Relaxed structures from a DFT study of a vacancy of Pt beside a vacancy of Se in free-standing monolayer 1T-PtSe2

They can include metastable forms and reference structures, such as a clean host or a free molecule. Learned potentials proposed many of the starting structures, and made any amorphous part.

A slab (Pt24Se49, charge -1, net moment 1 μB), relaxed in HSE06:
73
Lattice="18.4601 0 0 -9.23 15.9869 0 0 0 19" pbc="T T F"
Se 9.188 13.482 7.954
Se -0.005 10.626 8.347
Se 3.682 10.623 8.342
Se 7.348 10.63 8.308
Se 11.087 10.697 8.341
Se -5.472 13.895 8.283
Se -1.821 13.856 8.337
Se 1.828 13.854 8.34
Se 5.477 13.879 8.303
Se 5.585 1.091 8.363
Se 9.239 1.096 8.36
Se 12.891 1.098 8.374
Se 3.737 4.232 8.37
Se 7.39 4.274 8.389
Se 11.067 4.293 8.393
Se 14.712 4.287 8.389
Se -1.843 7.406 8.399
Se 1.835 7.392 8.378
Se 5.526 7.438 8.378
Se 9.228 7.469 8.377
Se 12.915 7.486 8.401
Se -3.696 10.649 8.357
Se 0.01 4.102 8.525
Se 16.729 0.967 8.687
Se 1.588 0.792 8.837
Pt 7.373 12.809 9.514
Pt -7.42 12.881 9.496
Pt 1.837 9.552 9.649
Pt 9.224 9.632 9.625
Pt -3.676 12.795 9.631
Pt 0.001 12.767 9.647
Pt 3.672 12.773 9.627
Pt 16.565 3.141 9.734
Pt 5.551 3.194 9.7
Pt 9.233 3.208 9.692
Pt 12.907 3.209 9.702
Pt 0 6.321 9.702
Pt 3.686 6.348 9.681
Pt 7.383 6.406 9.687
Pt 11.071 6.421 9.699
Pt 14.759 6.388 9.708
Pt -5.554 9.638 9.677
Pt -1.85 9.566 9.659
Pt 5.528 9.588 9.657
Pt -5.433 15.982 9.672
Pt -1.815 15.985 9.658
Pt 1.835 15.982 9.661
Pt 5.477 15.972 9.676
Pt 1.814 3.063 9.834
Se -7.581 15.172 10.602
Se 7.459 14.964 10.738
Se 9.225 11.822 10.831
Se -1.849 11.706 10.948
Se 1.841 11.688 10.942
Se -5.576 11.83 10.926
Se 5.542 11.757 10.921
Se 3.752 2.084 11.046
Se 7.403 2.117 10.99
Se 11.067 2.117 10.988
Se 14.724 2.097 11.016
Se 1.854 5.248 10.983
Se -1.862 5.294 11.013
Se 5.545 5.327 10.996
Se 9.228 5.345 10.998
Se 12.906 5.346 11.013
Se -3.696 8.543 10.989
Se -0.006 8.494 10.961
Se 3.67 8.495 10.971
Se 7.393 8.564 10.951
Se 11.056 8.582 10.97
Se -3.628 14.897 10.963
Se 0.006 14.892 10.958
Se 3.638 14.873 10.963

A slab (Pt24Se49, charge -2), relaxed in HSE06:
73
Lattice="18.4601 0 0 -9.23 15.9869 0 0 0 19" pbc="T T F"
Se 9.23 13.5 7.947
Se 4.067 4.437 8.167
Se 14.394 4.436 8.167
Se -1.815 13.837 8.34
Se 1.815 13.837 8.34
Se -5.446 13.884 8.302
Se 5.447 13.884 8.302
Se 5.601 1.098 8.382
Se 9.23 1.113 8.375
Se 12.859 1.098 8.382
Se 7.418 4.302 8.395
Se 11.042 4.302 8.395
Se -1.84 7.366 8.405
Se 1.84 7.366 8.405
Se 5.543 7.497 8.408
Se 9.23 7.509 8.387
Se 12.917 7.497 8.409
Se -3.691 10.626 8.376
Se 0 10.599 8.352
Se 3.691 10.626 8.376
Se 7.354 10.691 8.358
Se 11.106 10.691 8.358
Se 0 3.964 8.679
Se 1.633 0.793 8.934
Se 16.827 0.793 8.934
Pt -7.392 12.877 9.51
Pt 7.393 12.876 9.51
Pt 9.23 9.658 9.649
Pt -3.659 12.777 9.648
Pt 3.659 12.777 9.648
Pt 5.602 3.217 9.69
Pt 9.23 3.218 9.715
Pt 12.859 3.217 9.69
Pt 0 6.26 9.72
Pt 3.722 6.366 9.683
Pt 7.394 6.432 9.696
Pt 11.067 6.432 9.696
Pt 14.739 6.366 9.683
Pt -1.841 9.53 9.664
Pt 1.841 9.53 9.664
Pt -5.545 9.629 9.703
Pt 5.545 9.629 9.703
Pt 0 12.745 9.655
Pt -5.388 15.982 9.704
Pt -1.807 15.978 9.666
Pt 1.807 15.978 9.666
Pt 5.388 15.982 9.705
Pt 1.81 2.98 9.976
Pt 16.65 2.98 9.976
Se -7.511 15.125 10.662
Se 7.511 15.125 10.663
Se 9.23 11.862 10.845
Se 7.405 2.087 11.033
Se 11.056 2.087 11.034
Se -1.908 5.218 10.958
Se 1.909 5.218 10.957
Se 5.568 5.334 10.989
Se 12.892 5.334 10.989
Se 9.23 5.353 11.003
Se -3.68 8.52 11.012
Se 0 8.457 10.959
Se 3.68 8.52 11.012
Se 7.404 8.586 10.982
Se 11.056 8.586 10.982
Se -1.837 11.677 10.959
Se 1.837 11.677 10.959
Se -5.562 11.843 10.961
Se 5.562 11.843 10.961
Se -3.592 14.875 10.982
Se 0 14.871 10.967
Se 3.592 14.875 10.982
Se 3.822 2.1 11.052
Se 14.638 2.1 11.053

A slab (Pt24Se49, charge -1, net moment 1 μB), relaxed in HSE06:
73
Lattice="18.4601 0 0 -9.23 15.9869 0 0 0 19" pbc="T T F"
Se 9.231 13.483 7.928
Se -5.446 13.891 8.299
Se 5.446 13.891 8.298
Se 5.596 1.098 8.392
Se 9.23 1.103 8.383
Se 12.863 1.099 8.392
Se 3.8 4.285 8.372
Se 7.4 4.298 8.413
Se 11.062 4.298 8.414
Se 14.667 4.278 8.379
Se -1.835 7.38 8.43
Se 1.834 7.38 8.431
Se 5.533 7.476 8.426
Se 9.231 7.486 8.407
Se 12.928 7.474 8.427
Se -3.684 10.632 8.383
Se 0 10.613 8.38
Se 3.684 10.632 8.383
Se 7.354 10.681 8.35
Se 11.107 10.68 8.35
Se -1.815 13.847 8.363
Se 1.814 13.847 8.363
Se -0.001 4.045 8.61
Se 1.638 0.828 8.869
Se 16.822 0.826 8.866
Pt -7.396 12.872 9.498
Pt 7.396 12.873 9.497
Pt 9.23 9.652 9.647
Pt 5.571 3.205 9.726
Pt 9.23 3.217 9.715
Pt 12.89 3.204 9.727
Pt 0 6.292 9.746
Pt 3.695 6.359 9.73
Pt 7.387 6.424 9.721
Pt 11.073 6.424 9.721
Pt 14.765 6.358 9.73
Pt -1.842 9.545 9.688
Pt 1.842 9.546 9.688
Pt -5.543 9.625 9.7
Pt 5.544 9.626 9.7
Pt -3.665 12.782 9.655
Pt 0 12.756 9.678
Pt 3.665 12.783 9.654
Pt -5.411 15.979 9.699
Pt -1.813 15.983 9.683
Pt 1.813 15.982 9.683
Pt 5.41 15.979 9.698
Pt 1.85 3.052 9.867
Pt 16.61 3.053 9.869
Se -7.551 15.141 10.622
Se 7.55 15.143 10.62
Se 9.23 11.861 10.832
Se -5.571 11.824 10.945
Se 5.571 11.826 10.945
Se 7.411 2.112 11.021
Se 11.05 2.112 11.022
Se -1.871 5.245 11.03
Se 1.872 5.246 11.028
Se 5.558 5.333 11.029
Se 9.23 5.35 11.022
Se 12.901 5.333 11.031
Se -3.689 8.519 11.015
Se 0 8.476 10.992
Se 3.689 8.521 11.015
Se 7.405 8.588 10.987
Se 11.055 8.588 10.988
Se -1.845 11.689 10.978
Se 1.845 11.689 10.977
Se -3.612 14.882 10.991
Se 0 14.885 10.986
Se 3.612 14.882 10.99
Se 3.785 2.086 11.068
Se 14.674 2.083 11.072

A slab (Pt24Se49, charge +2, net moment 2 μB), relaxed in rev-vdW-DF2:
73
Lattice="18.5935 0 0 -9.2967 16.1024 0 0 0 19" pbc="T T F"
Se 9.298 13.571 7.886
Se -5.472 14.005 8.242
Se 5.472 14.005 8.24
Se 9.297 1.1 8.344
Se 9.297 7.532 8.336
Se -3.693 10.72 8.328
Se 3.693 10.719 8.327
Se 7.414 10.757 8.267
Se 11.179 10.758 8.267
Se -1.822 13.945 8.344
Se 1.821 13.945 8.343
Se 5.628 1.096 8.356
Se 12.965 1.097 8.354
Se 7.425 4.313 8.366
Se 11.169 4.313 8.366
Se -1.835 7.437 8.384
Se 1.835 7.437 8.384
Se 5.549 7.513 8.368
Se 13.044 7.513 8.368
Se 0 10.691 8.364
Se 0 4.097 8.538
Se 3.675 4.221 8.457
Se 14.92 4.22 8.457
Se 1.64 0.809 8.823
Se 16.954 0.809 8.819
Pt -7.455 12.98 9.453
Pt 7.456 12.98 9.451
Pt -5.58 9.695 9.646
Pt 5.58 9.695 9.646
Pt 9.297 9.719 9.597
Pt -3.692 12.878 9.639
Pt 3.692 12.878 9.637
Pt 5.583 3.222 9.721
Pt 9.297 3.24 9.686
Pt 13.011 3.222 9.72
Pt 0 6.347 9.737
Pt 3.718 6.399 9.709
Pt 14.875 6.399 9.708
Pt 7.435 6.469 9.681
Pt 11.159 6.469 9.681
Pt -1.86 9.615 9.677
Pt 1.86 9.615 9.677
Pt 0 12.848 9.686
Pt -5.444 16.084 9.688
Pt -1.825 16.1 9.677
Pt 1.825 16.1 9.677
Pt 5.444 16.083 9.685
Pt 1.853 3.086 9.854
Pt 16.74 3.087 9.852
Se -7.598 15.233 10.639
Se 7.598 15.234 10.636
Se 9.296 11.934 10.829
Se -5.645 11.907 10.906
Se 5.645 11.908 10.904
Se 7.458 2.152 11.012
Se 11.136 2.152 11.011
Se -1.872 5.275 11.049
Se 1.872 5.275 11.05
Se 5.603 5.378 11.043
Se 9.297 5.402 11.002
Se 12.991 5.377 11.043
Se 0 8.534 11.01
Se -3.746 8.573 10.988
Se 3.746 8.574 10.989
Se 7.461 8.649 10.963
Se 11.132 8.649 10.963
Se -1.873 11.768 10.999
Se 1.874 11.769 10.998
Se -3.644 14.993 11.008
Se 0 15.003 11.009
Se 3.645 14.993 11.006
Se 3.789 2.08 11.114
Se 14.805 2.079 11.113

A slab (Pt24Se49, charge +1, net moment 1 μB), relaxed in rev-vdW-DF2:
73
Lattice="18.5935 0 0 -9.2967 16.1024 0 0 0 19" pbc="T T F"
Se 9.298 13.532 7.875
Se 7.409 10.75 8.3
Se 11.185 10.751 8.301
Se -5.477 14 8.269
Se 5.476 14 8.267
Se 5.627 1.1 8.381
Se 9.297 1.101 8.371
Se 12.967 1.101 8.38
Se 7.429 4.311 8.401
Se 11.165 4.311 8.401
Se -1.842 7.446 8.403
Se 1.841 7.446 8.403
Se 5.556 7.505 8.397
Se 9.297 7.522 8.372
Se 13.038 7.505 8.398
Se -3.7 10.716 8.359
Se 0 10.699 8.377
Se 3.7 10.716 8.358
Se -1.825 13.949 8.363
Se 1.825 13.95 8.363
Se 0 4.104 8.544
Se 3.684 4.235 8.469
Se 14.913 4.232 8.472
Se 1.635 0.814 8.834
Se 16.957 0.813 8.828
Pt -7.458 12.974 9.472
Pt 7.457 12.973 9.47
Pt 9.297 9.713 9.624
Pt 7.468 -0.001 9.7
Pt 11.126 -0.001 9.7
Pt 5.579 3.223 9.747
Pt 9.297 3.236 9.719
Pt 13.015 3.223 9.748
Pt 0 6.353 9.741
Pt 3.713 6.404 9.735
Pt 14.88 6.404 9.736
Pt 7.436 6.462 9.717
Pt 11.158 6.462 9.718
Pt -1.857 9.621 9.698
Pt 1.857 9.621 9.697
Pt -5.583 9.692 9.68
Pt 5.583 9.692 9.68
Pt -3.694 12.877 9.662
Pt 0 12.853 9.704
Pt 3.694 12.877 9.661
Pt -5.454 16.085 9.705
Pt 5.454 16.085 9.703
Pt 1.844 3.086 9.858
Pt 16.749 3.087 9.855
Se -7.606 15.227 10.647
Se 7.608 15.228 10.643
Se 9.296 11.933 10.843
Se -5.638 11.903 10.94
Se 5.638 11.903 10.939
Se 7.453 2.148 11.041
Se 11.14 2.148 11.041
Se 9.297 5.394 11.043
Se 0 8.534 11.025
Se -3.729 8.572 11.024
Se 3.729 8.573 11.024
Se 7.46 8.646 10.993
Se 11.133 8.646 10.993
Se -1.868 11.773 11.018
Se 1.869 11.773 11.017
Se -3.65 14.993 11.026
Se 0 15.005 11.03
Se 3.651 14.993 11.025
Se 3.775 2.083 11.124
Se 14.819 2.081 11.125
Se -1.863 5.281 11.065
Se 1.863 5.282 11.065
Se 5.594 5.378 11.069
Se 13 5.378 11.071

A slab (Pt24Se49), relaxed in rev-vdW-DF2:
73
Lattice="18.5935 0 0 -9.2967 16.1024 0 0 0 19" pbc="T T F"
Se 9.296 13.563 7.879
Se 7.408 10.746 8.316
Se 11.185 10.747 8.316
Se -5.486 13.999 8.273
Se 5.486 13.998 8.272
Se 5.626 1.105 8.388
Se 9.297 1.105 8.385
Se 12.969 1.105 8.387
Se 7.435 4.31 8.421
Se 11.159 4.31 8.421
Se -1.847 7.449 8.407
Se 1.847 7.448 8.408
Se 5.56 7.502 8.413
Se 9.297 7.514 8.396
Se 13.033 7.503 8.413
Se -3.709 10.716 8.363
Se 0 10.705 8.372
Se 3.708 10.715 8.363
Se -1.828 13.955 8.362
Se 1.828 13.955 8.361
Se 0 4.125 8.529
Se 3.7 4.242 8.453
Se 14.894 4.242 8.452
Se 1.639 0.848 8.815
Se 16.956 0.847 8.814
Pt -7.456 12.967 9.481
Pt 7.455 12.966 9.481
Pt 9.297 9.71 9.64
Pt 7.463 0 9.706
Pt 11.131 0 9.705
Pt 9.297 3.234 9.74
Pt 0 6.361 9.741
Pt 3.704 6.399 9.747
Pt 14.889 6.399 9.746
Pt 7.433 6.459 9.739
Pt 11.16 6.459 9.739
Pt -1.858 9.626 9.696
Pt 1.858 9.626 9.696
Pt -5.583 9.689 9.694
Pt 5.583 9.689 9.694
Pt -3.699 12.88 9.66
Pt 0 12.858 9.699
Pt 3.698 12.879 9.66
Pt -5.469 16.093 9.701
Pt 5.47 16.093 9.7
Pt 1.825 3.097 9.848
Pt 16.769 3.099 9.847
Pt 5.573 3.221 9.757
Pt 13.021 3.221 9.757
Se -7.627 15.23 10.623
Se 7.627 15.229 10.621
Se 9.296 11.935 10.844
Se 0 8.545 11.023
Se -3.718 8.576 11.035
Se 3.718 8.577 11.036
Se 7.457 8.646 11.009
Se 11.136 8.646 11.009
Se -1.867 11.779 11.013
Se 1.867 11.779 11.013
Se -5.629 11.904 10.953
Se 5.628 11.903 10.953
Se -3.661 14.995 11.023
Se 0 15.004 11.031
Se 3.662 14.995 11.022
Se 3.757 2.09 11.121
Se 7.449 2.142 11.057
Se 11.146 2.142 11.057
Se 14.838 2.089 11.121
Se -1.851 5.291 11.077
Se 1.851 5.291 11.078
Se 5.582 5.373 11.08
Se 9.297 5.39 11.066
Se 13.012 5.373 11.08

A slab (Pt24Se49, charge -1, net moment 1 μB), relaxed in rev-vdW-DF2:
73
Lattice="18.5935 0 0 -9.2967 16.1024 0 0 0 19" pbc="T T F"
Se 9.297 13.575 7.904
Se 7.411 10.746 8.314
Se 11.183 10.745 8.314
Se -1.833 13.949 8.343
Se 1.832 13.949 8.343
Se -5.496 13.994 8.281
Se 5.496 13.994 8.279
Se 5.622 1.103 8.376
Se 9.296 1.106 8.364
Se 12.971 1.103 8.375
Se 3.789 4.298 8.38
Se 7.445 4.321 8.391
Se 11.149 4.321 8.391
Se 14.803 4.297 8.378
Se -1.847 7.44 8.407
Se 1.847 7.44 8.408
Se 5.568 7.519 8.401
Se 9.297 7.525 8.38
Se 13.025 7.518 8.401
Se -3.713 10.711 8.357
Se 0 10.696 8.358
Se 3.713 10.711 8.357
Se 0 4.102 8.57
Se 1.639 0.868 8.849
Se 16.955 0.866 8.846
Pt -7.453 12.958 9.498
Pt 7.453 12.959 9.497
Pt 9.297 9.711 9.64
Pt 5.598 3.225 9.733
Pt 9.297 3.237 9.715
Pt 12.995 3.225 9.732
Pt 0 6.354 9.748
Pt 3.713 6.403 9.736
Pt 14.88 6.402 9.735
Pt 7.437 6.463 9.721
Pt 11.156 6.463 9.72
Pt -1.857 9.621 9.687
Pt 1.857 9.622 9.687
Pt -5.584 9.69 9.693
Pt 5.584 9.691 9.693
Pt -3.698 12.876 9.653
Pt 0 12.853 9.68
Pt 3.698 12.876 9.653
Pt -5.473 16.093 9.703
Pt -1.833 16.098 9.685
Pt 1.833 16.099 9.685
Pt 5.472 16.094 9.702
Pt 1.867 3.095 9.848
Pt 16.729 3.094 9.85
Se 7.615 15.21 10.648
Se -7.615 15.208 10.651
Se 9.296 11.926 10.858
Se 7.455 2.13 11.043
Se 11.138 2.13 11.043
Se 9.297 5.385 11.044
Se 0 8.549 11.019
Se -3.714 8.58 11.036
Se 3.714 8.581 11.036
Se 7.456 8.644 11.004
Se 11.137 8.643 11.004
Se -1.862 11.778 10.999
Se 1.863 11.779 10.999
Se -5.619 11.903 10.962
Se 5.619 11.905 10.961
Se -3.649 14.99 11.015
Se 0 14.999 11.009
Se 3.649 14.991 11.014
Se 3.789 2.104 11.096
Se 14.804 2.104 11.096
Se -1.874 5.296 11.065
Se 1.874 5.298 11.067
Se 5.593 5.372 11.058
Se 13.001 5.372 11.058

A slab (Pt24Se49, charge -2), relaxed in r2SCAN+rVV10:
73
Lattice="18.4222 0 0 -9.2111 15.9541 0 0 0 19" pbc="T T F"
Se 9.211 13.484 7.918
Se 3.991 4.39 8.198
Se 14.433 4.389 8.199
Se 0 10.583 8.336
Se 7.337 10.657 8.321
Se 11.086 10.657 8.321
Se -1.813 13.813 8.324
Se 1.813 13.813 8.324
Se -5.441 13.862 8.277
Se 5.441 13.862 8.276
Se 5.579 1.098 8.368
Se 9.211 1.109 8.358
Se 12.843 1.098 8.368
Se 7.39 4.29 8.374
Se 11.032 4.29 8.374
Se -1.833 7.354 8.391
Se 1.834 7.354 8.391
Se 5.525 7.47 8.386
Se 9.211 7.479 8.363
Se 12.897 7.47 8.386
Se -3.683 10.607 8.351
Se 3.683 10.606 8.351
Se 0 3.98 8.641
Se 1.617 0.828 8.911
Se 16.805 0.827 8.91
Pt -7.382 12.848 9.497
Pt 7.382 12.848 9.497
Pt 9.211 9.632 9.637
Pt -3.657 12.754 9.644
Pt 3.657 12.754 9.644
Pt 5.575 3.207 9.705
Pt 9.211 3.211 9.713
Pt 12.847 3.207 9.705
Pt 0 6.261 9.731
Pt 3.702 6.348 9.698
Pt 14.721 6.348 9.698
Pt 7.374 6.414 9.698
Pt 11.048 6.414 9.698
Pt -1.838 9.517 9.668
Pt 1.838 9.517 9.668
Pt -5.534 9.608 9.695
Pt 5.534 9.608 9.695
Pt 0 12.725 9.66
Pt -1.809 15.949 9.67
Pt 1.809 15.949 9.67
Pt -5.396 15.951 9.704
Pt 5.396 15.95 9.704
Pt 1.809 2.995 9.958
Pt 16.612 2.995 9.956
Se -7.517 15.079 10.667
Se 7.518 15.079 10.666
Se 9.211 11.83 10.855
Se -1.893 5.219 11.006
Se 1.893 5.219 11.006
Se 5.554 5.326 11.025
Se 9.211 5.341 11.024
Se 12.869 5.326 11.025
Se -3.674 8.501 11.032
Se 0 8.451 10.99
Se 3.674 8.501 11.032
Se 7.388 8.569 10.997
Se 11.034 8.569 10.997
Se -1.839 11.659 10.981
Se 1.839 11.659 10.981
Se -5.562 11.819 10.971
Se 5.562 11.819 10.971
Se -3.597 14.847 11.003
Se 0 14.848 10.991
Se 3.597 14.846 11.003
Se 3.79 2.097 11.082
Se 7.382 2.091 11.053
Se 11.04 2.091 11.053
Se 14.632 2.097 11.082

A slab (Pt24Se49, charge -2), relaxed in rev-vdW-DF2:
73
Lattice="18.5935 0 0 -9.2967 16.1024 0 0 0 19" pbc="T T F"
Se 9.347 13.638 7.991
Se 2.005 1.232 8.147
Se 11.168 10.685 8.236
Se -5.58 13.959 8.225
Se 5.565 1.099 8.255
Se 9.295 1.099 8.277
Se 13.032 1.089 8.309
Se 3.752 4.323 8.282
Se 7.441 4.307 8.317
Se 11.15 4.289 8.318
Se 14.872 4.27 8.312
Se -1.857 7.479 8.302
Se 1.857 7.49 8.31
Se 5.583 7.526 8.323
Se 9.295 7.501 8.315
Se 13.022 7.47 8.294
Se -3.721 10.711 8.268
Se 0.005 10.725 8.269
Se 3.738 10.737 8.294
Se 7.441 10.762 8.292
Se -1.858 13.964 8.256
Se 1.859 13.965 8.272
Se 5.574 14 8.265
Se -0.044 4.22 8.371
Se 17.132 0.848 8.891
Pt 3.67 0.003 9.544
Pt -7.423 12.862 9.519
Pt 7.493 12.955 9.526
Pt 7.42 0.001 9.586
Pt 11.147 0.005 9.605
Pt 1.879 3.238 9.551
Pt 5.55 3.221 9.617
Pt 9.289 3.218 9.642
Pt -3.696 6.4 9.639
Pt -0.007 6.41 9.635
Pt 3.709 6.434 9.648
Pt 11.163 6.432 9.642
Pt -5.568 9.646 9.602
Pt -1.856 9.649 9.598
Pt 1.864 9.658 9.607
Pt 5.592 9.693 9.639
Pt 9.302 9.675 9.599
Pt -3.727 12.883 9.566
Pt -0.004 12.881 9.587
Pt 3.727 12.899 9.594
Pt 14.858 -0.001 9.656
Pt -1.806 3.125 9.732
Pt 13.035 3.213 9.655
Pt 7.433 6.446 9.651
Se 7.658 15.194 10.7
Se 3.664 2.115 10.911
Se 7.409 2.128 10.933
Se -3.695 8.571 10.943
Se 0.004 8.591 10.935
Se 11.163 8.603 10.929
Se -5.573 11.821 10.904
Se -1.868 11.809 10.903
Se 1.861 11.812 10.918
Se 5.618 11.893 10.926
Se 9.32 11.857 10.867
Se -7.335 14.929 10.929
Se -3.754 15.025 10.887
Se -0.016 15.02 10.92
Se 3.687 15.02 10.942
Se 11.15 2.134 10.954
Se 14.883 2.131 11.009
Se -1.844 5.348 10.986
Se 1.834 5.324 10.964
Se 5.566 5.363 10.972
Se 9.294 5.367 10.975
Se 13.026 5.363 10.97
Se 3.705 8.6 10.966
Se 7.445 8.615 10.956
